Relaxed structures: R3m MoS2(0001) on R-3m AgScO2(11-20)

8 cells of MoS2(0001) on 2 of AgScO2(11-20), with [1-210] along [1-10-1]; the film is strained by +1.7% and −3.5% in the plane and +1.0% along its normal. The learned potential PET-MAD placed the film on the substrate, for up to three pairs of terminations. DFT then relaxed up to 6 Å on each side of the interface, with the rest of the substrate held and the rest of the film rigid, and the same atoms of each slab alone.

The interface (24 Ag, 32 Mo, 48 O, 64 S and 24 Sc atoms), relaxed in r2SCAN+rVV10:
192
Lattice="1.8472 6.1907 0 -11.083 0 0 0 0 56" pbc="T T F"
O -8.467 2.045 7.078
O -2.925 2.045 7.078
O -6.314 4.132 7.068
O -0.773 4.132 7.068
Sc -4.62 3.088 7.198
Sc 0.921 3.088 7.198
Ag -6.465 6.184 7.195
Ag -0.923 6.184 7.195
Sc -7.39 3.092 8.497
Sc -1.848 3.092 8.497
O -5.545 2.062 8.625
O -0.003 2.062 8.625
O -9.235 4.122 8.62
O -3.693 4.122 8.62
Ag -3.697 6.187 8.72
Ag 1.845 6.187 8.72
O -8.314 2.082 10.214
O -2.773 2.082 10.214
O -6.463 4.108 10.212
O -0.922 4.108 10.212
Ag -6.464 6.19 10.243
Ag -0.923 6.19 10.243
Sc -4.619 3.095 10.256
Sc 0.922 3.095 10.256
Ag -5.542 0 11.801
Ag 0 0 11.801
O -5.542 2.067 11.801
O 0 2.067 11.801
Sc -7.389 3.095 11.801
Sc -1.847 3.095 11.801
O -9.236 4.124 11.801
O -3.694 4.124 11.801
Ag -8.312 0 13.401
Ag -2.771 0 13.401
O -8.312 2.067 13.401
O -2.771 2.067 13.401
Sc -4.618 3.095 13.401
Sc 0.924 3.095 13.401
O -6.465 4.124 13.401
O -0.924 4.124 13.401
Ag -5.542 0 15.001
Ag 0 0 15.001
O -5.542 2.067 15.001
O 0 2.067 15.001
Sc -7.389 3.095 15.001
Sc -1.847 3.095 15.001
O -9.236 4.124 15.001
O -3.694 4.124 15.001
Ag -8.312 0 16.6
Ag -2.771 0 16.6
O -8.312 2.067 16.6
O -2.771 2.067 16.6
Sc -4.618 3.095 16.6
Sc 0.924 3.095 16.6
O -6.465 4.124 16.6
O -0.924 4.124 16.6
Ag -5.542 0 18.2
Ag 0 0 18.2
O -5.542 2.067 18.2
O 0 2.067 18.2
Sc -7.389 3.095 18.2
Sc -1.847 3.095 18.2
O -9.236 4.124 18.2
O -3.694 4.124 18.2
O -8.309 2.067 19.792
O -2.769 2.067 19.788
Sc -10.157 3.094 19.816
Sc -4.619 3.094 19.816
O -6.467 4.12 19.793
O -0.924 4.121 19.79
Ag -6.465 6.189 19.781
Ag -0.923 6.189 19.776
Ag -11.077 0.002 21.375
O -5.547 2.069 21.383
O 0 2.078 21.395
Sc -7.388 3.092 21.359
Sc -1.846 3.093 21.35
O -9.229 4.116 21.385
O -3.692 4.107 21.394
Ag -3.698 6.183 21.372
Ag -6.465 6.187 22.918
Ag -0.921 6.186 22.908
O -8.312 2.061 22.992
O -2.761 2.05 22.977
O -6.462 4.123 22.991
O -0.93 4.131 22.979
Sc -10.154 3.107 23.088
Sc -4.62 3.076 23.085
Ag 0.006 0.022 24.397
Sc -7.386 3.093 24.441
Sc -1.847 3.09 24.42
Ag -3.701 6.166 24.388
O -5.705 2.014 24.465
O -0.126 2.076 24.512
O -3.562 4.114 24.498
O -9.065 4.173 24.459
S -10.834 0.734 27.237
S -7.84 1.532 27.204
S -4.803 2.294 27.238
S -9.93 3.836 27.233
S -6.911 4.604 27.201
S -3.895 5.391 27.242
S -0.908 6.158 27.229
S -1.835 3.065 27.257
Mo -4.461 0.496 28.808
Mo -1.455 1.252 28.8
Mo -9.547 2.043 28.795
Mo -6.529 2.81 28.78
Mo -3.545 3.594 28.817
Mo -0.531 4.364 28.808
Mo -8.622 5.126 28.786
Mo -5.612 5.912 28.773
S -7.828 1.516 30.338
S -6.902 4.611 30.335
S -10.827 0.733 30.36
S -4.839 2.295 30.37
S -1.825 3.059 30.364
S -9.903 3.836 30.366
S -3.92 5.399 30.367
S -0.903 6.161 30.369
S -9.062 0.194 33.458
S -6.061 0.967 33.458
S -3.059 1.741 33.458
S -0.057 2.515 33.458
S -8.139 3.289 33.458
S -5.137 4.063 33.458
S -2.135 4.837 33.458
S 0.866 5.61 33.458
Mo -10.77 0.716 35.021
Mo -7.769 1.49 35.021
Mo -4.767 2.264 35.021
Mo -1.765 3.037 35.021
Mo -9.847 3.811 35.021
Mo -6.845 4.585 35.021
Mo -3.843 5.359 35.021
Mo -0.842 6.133 35.021
S -9.062 0.195 36.583
S -6.06 0.969 36.583
S -3.058 1.743 36.583
S -0.057 2.517 36.583
S -8.138 3.29 36.583
S -5.136 4.064 36.583
S -2.135 4.838 36.583
S 0.867 5.612 36.583
S -4.367 0.451 39.721
S -1.366 1.225 39.721
S -9.447 1.999 39.721
S -6.445 2.773 39.721
S -3.444 3.547 39.721
S -0.442 4.321 39.721
S -8.523 5.095 39.721
S -5.522 5.868 39.721
Mo -9.077 0.2 41.284
Mo -6.075 0.974 41.284
Mo -3.074 1.748 41.284
Mo -0.072 2.522 41.284
Mo -8.153 3.295 41.284
Mo -5.152 4.069 41.284
Mo -2.15 4.843 41.284
Mo 0.852 5.617 41.284
S -4.367 0.453 42.846
S -1.365 1.227 42.846
S -9.447 2.001 42.846
S -6.445 2.774 42.846
S -3.443 3.548 42.846
S -0.442 4.322 42.846
S -8.523 5.096 42.846
S -5.521 5.87 42.846
S -10.695 0.692 45.88
S -7.693 1.466 45.88
S -4.691 2.24 45.88
S -1.69 3.013 45.88
S -9.771 3.787 45.88
S -6.769 4.561 45.88
S -3.768 5.335 45.88
S -0.766 6.109 45.88
Mo -4.322 0.438 47.441
Mo -1.321 1.212 47.441
Mo -9.402 1.986 47.441
Mo -6.4 2.76 47.441
Mo -3.399 3.534 47.441
Mo -0.397 4.308 47.441
Mo -8.479 5.082 47.441
Mo -5.477 5.855 47.441
S -10.695 0.692 49.004
S -7.693 1.466 49.004
S -4.691 2.24 49.004
S -1.69 3.014 49.004
S -9.771 3.787 49.004
S -6.769 4.561 49.004
S -3.768 5.335 49.004
S -0.766 6.109 49.004

The strained slab of R3m MoS2(0001) alone (32 Mo and 64 S atoms), relaxed in r2SCAN+rVV10:
96
Lattice="1.8472 6.1907 0 -11.083 0 0 0 0 35.84" pbc="T T F"
S -10.83 0.736 7.067
S -7.829 1.51 7.067
S -4.827 2.285 7.067
S -1.826 3.059 7.066
S -9.907 3.832 7.068
S -6.906 4.606 7.066
S -3.904 5.38 7.066
S -0.902 6.154 7.067
Mo -4.458 0.483 8.629
Mo -1.457 1.257 8.628
Mo -9.538 2.03 8.628
Mo -6.536 2.804 8.629
Mo -3.535 3.579 8.628
Mo -0.534 4.352 8.628
Mo -8.614 5.126 8.629
Mo -5.613 5.899 8.629
S -10.831 0.737 10.191
S -7.829 1.509 10.19
S -4.827 2.284 10.19
S -1.827 3.058 10.19
S -9.908 3.832 10.189
S -6.905 4.606 10.191
S -3.904 5.379 10.19
S -0.902 6.153 10.19
S -9.081 0.203 13.227
S -6.079 0.977 13.227
S -3.077 1.75 13.227
S -0.076 2.524 13.227
S -8.157 3.298 13.227
S -5.155 4.072 13.227
S -2.154 4.846 13.227
S 0.848 5.62 13.227
Mo -10.789 0.725 14.79
Mo -7.787 1.499 14.79
Mo -4.785 2.273 14.79
Mo -1.784 3.047 14.79
Mo -9.865 3.821 14.79
Mo -6.863 4.594 14.79
Mo -3.862 5.368 14.79
Mo -0.86 6.142 14.79
S -9.08 0.204 16.352
S -6.078 0.978 16.352
S -3.077 1.752 16.352
S -0.075 2.526 16.352
S -8.156 3.299 16.352
S -5.155 4.073 16.352
S -2.153 4.847 16.352
S 0.848 5.621 16.352
S -4.386 0.461 19.491
S -1.384 1.234 19.491
S -9.465 2.008 19.491
S -6.464 2.782 19.491
S -3.462 3.556 19.491
S -0.46 4.33 19.491
S -8.542 5.104 19.491
S -5.54 5.878 19.491
Mo -9.095 0.209 21.053
Mo -6.094 0.983 21.053
Mo -3.092 1.757 21.053
Mo -0.091 2.531 21.053
Mo -8.172 3.305 21.053
Mo -5.17 4.078 21.053
Mo -2.169 4.852 21.053
Mo 0.833 5.626 21.053
S -4.385 0.462 22.616
S -1.384 1.236 22.616
S -9.465 2.01 22.616
S -6.463 2.784 22.616
S -3.462 3.558 22.616
S -0.46 4.331 22.616
S -8.541 5.105 22.616
S -5.54 5.879 22.616
S -10.713 0.701 25.65
S -7.711 1.475 25.65
S -4.71 2.249 25.65
S -1.708 3.022 25.65
S -9.789 3.796 25.65
S -6.788 4.57 25.65
S -3.786 5.344 25.65
S -0.784 6.118 25.65
Mo -4.341 0.448 27.211
Mo -1.339 1.222 27.211
Mo -9.421 1.995 27.211
Mo -6.419 2.769 27.211
Mo -3.417 3.543 27.211
Mo -0.415 4.317 27.211
Mo -8.497 5.091 27.211
Mo -5.495 5.864 27.211
S -10.713 0.701 28.774
S -7.711 1.475 28.774
S -4.71 2.249 28.774
S -1.708 3.023 28.774
S -9.789 3.796 28.774
S -6.788 4.57 28.774
S -3.786 5.344 28.774
S -0.785 6.118 28.774
